Relaxed crystal structures

La5Mo4O16 (P1), relaxed in r2SCAN+U:
{"group": "P1", "cell": {"a": 5.651, "b": 5.66, "c": 10.48, "alpha": 93.53, "beta": 93.95, "gamma": 90.08}, "sites": [["La", "1a", 0, 0, 0], ["La", "1a", 0.0287, 0.5081, 0.7239], ["La", "1a", 0.4712, 0.9701, 0.3087], ["La", "1a", 0.5137, 0.0232, 0.7135], ["La", "1a", 0.9593, 0.4819, 0.2972], ["Mo", "1a", 0.4331, 0.4351, 0.1132], ["Mo", "1a", 0.4951, 0.4946, 0.5087], ["Mo", "1a", 0.5557, 0.5557, 0.902], ["Mo", "1a", 0.9941, 0.9929, 0.5083], ["O", "1a", 0.0701, 0.0762, 0.6815], ["O", "1a", 0.1836, 0.2826, 0.4627], ["O", "1a", 0.2095, 0.2101, 0.1811], ["O", "1a", 0.2218, 0.6846, 0.1478], ["O", "1a", 0.2906, 0.7744, 0.8675], ["O", "1a", 0.2977, 0.8085, 0.5056], ["O", "1a", 0.3037, 0.3085, 0.9426], ["O", "1a", 0.451, 0.4511, 0.7038], ["O", "1a", 0.541, 0.5436, 0.3144], ["O", "1a", 0.6821, 0.223, 0.1494], ["O", "1a", 0.684, 0.6795, 0.07], ["O", "1a", 0.6901, 0.1784, 0.5094], ["O", "1a", 0.7736, 0.2904, 0.8684], ["O", "1a", 0.7789, 0.7824, 0.8324], ["O", "1a", 0.8105, 0.7021, 0.5502], ["O", "1a", 0.9199, 0.9159, 0.3329]]}
